Relaxed point defects in VTcSi4 (P6422)

Each is one defect in a periodic cell, named by the atoms that it adds and removes. Nearby atoms may have rearranged, and its site needn't be the most stable one. Unless it was free, the lattice is the bulk crystal's, which may come from another functional.

One interstitial H atom (HSi36Tc9V9, net moment 0.9 μB), relaxed in r2SCAN with the lattice free:
55
Lattice="-6.7364 -3.8975 0.0006 6.7394 -3.9027 0.0108 0.0101 -0.019 12.9806" pbc="T T T"
Si 2.285 -5.211 0.042
V 0 -3.908 0.022
Si -3.349 -3.259 2.148
Tc -1.118 -1.954 2.147
Si -1.104 -7.159 2.156
Tc 1.134 -5.86 2.159
Si -1.126 -4.55 2.163
Si 3.38 -4.551 2.167
Si -5.612 -4.55 2.151
Si 1.147 -3.262 2.157
Tc 3.38 -1.96 2.151
Si 1.114 -7.163 4.32
V -1.116 -5.856 4.312
V 3.376 -5.855 4.317
Si -3.346 -4.543 4.304
Si 1.143 -4.547 4.317
Si -1.129 -3.254 4.312
Si 3.37 -3.267 4.302
V 1.133 -1.947 4.298
Si -1.1 -0.646 4.302
Si 2.272 -2.618 6.429
Si -0.001 -6.51 6.477
Si -2.243 -5.193 6.465
Si 2.246 -5.2 6.481
Tc -4.491 -3.905 6.463
Tc -0.017 -3.898 6.466
Tc 4.496 -3.911 6.471
Si -2.253 -2.619 6.468
Si 0.007 -1.294 6.453
Si 1.103 -3.049 8.52
V 1.13 -5.944 8.64
Si -1.146 -4.571 8.62
Si 3.414 -4.582 8.629
Si -3.345 -3.286 8.642
Si 5.643 -3.29 8.637
V -1.124 -1.969 8.633
V 3.363 -1.982 8.641
Si -5.616 -4.518 8.651
H 1.361 -4.448 9.313
Tc -1.082 -5.868 10.801
Si -3.33 -4.577 10.81
Si -5.591 -3.29 10.812
Si -1.091 -3.291 10.797
Si 3.36 -3.301 10.798
Tc -3.342 -1.983 10.819
Tc 1.132 -1.994 10.821
Si -1.099 -0.672 10.806
Si 1.148 -4.606 10.971
Si 0.022 -6.549 12.982
Si -2.223 -5.213 12.976
V -4.472 -3.932 12.968
V 4.512 -3.922 12.97
Si -2.219 -2.651 12.962
Si 2.268 -2.644 12.973
Si 0.016 -1.306 12.973
